Cs3NiCl6 (R-3)

This crystal was modelled from Cs3RhF6 (R-3; itself a constructed crystal) by replacing F by Cl, then replacing Rh by Ni.

Method
r2SCAN: meta-GGA DFT (VASP), gave the structure
PBEsol: plane-wave DFT (VASP), relaxed for itself

Computing times, on virtual CPUs of a shared Intel Xeon server
Method | k-points | One run
r2SCAN (VASP) | 5×5×5 | 5.6 min on 16 CPUs
PBEsol (VASP) | 5×5×5 | 3.9 min on 4 CPUs
HSE06 (VASP) | 3×3×3 | 19 min on 16 CPUs
One run is the wall time to compute the 10-atom cell from scratch, at fixed geometry with those k-points, plus any analysis of its bands, orbitals and charges, which differs between methods.

A machine-learned potential finds that this structure, once disturbed, distorts and gains at least 25 meV per atom. r2SCAN tends to overstate a metal's moments. r2SCAN often misses the gap of magnetic compounds like this one. The density of states is a broadened average over interpolated bands, and can be 20% or more from the value at the Fermi level itself. The spins were started parallel, and another order may lie lower.

Structure
The crystal is trigonal (R-3). Its primitive cell in extended XYZ format, in Å:
10
Lattice="3.9588 2.2856 6.1045 -3.9588 2.2856 6.1045 0 -4.5712 6.1045" pbc="T T T"
Cl -1.416 -1.258 10.486
Cl 1.416 1.258 7.828
Cl 1.798 -0.597 10.486
Cl -1.798 0.597 7.828
Cl -0.381 1.856 10.486
Cl 0.381 -1.856 7.828
Ni 0 0 9.157
Cs 0 0 0
Cs 0 0 4.647
Cs 0 0 13.667

Properties
Property | r2SCAN | PBEsol
Formation energy (eV/atom) | −1.646 | −1.429
Spin moment per atom (μB) | 0.10 | 0.10
Volume per atom (Å³) | 33.14 | 31.69
Density of states at E_F (states/eV per atom) | 0.48 | 0.47

It has no band gap in r2SCAN, and the states at the Fermi level are mainly Cl p and Ni d. PBEsol+DMFT in the program w2dynamics has no result, as its self-consistent loop didn't settle.

Stability
The machine-learned potential MACE-MPA-0 relaxes the crystal into a higher symmetry, or very nearly so.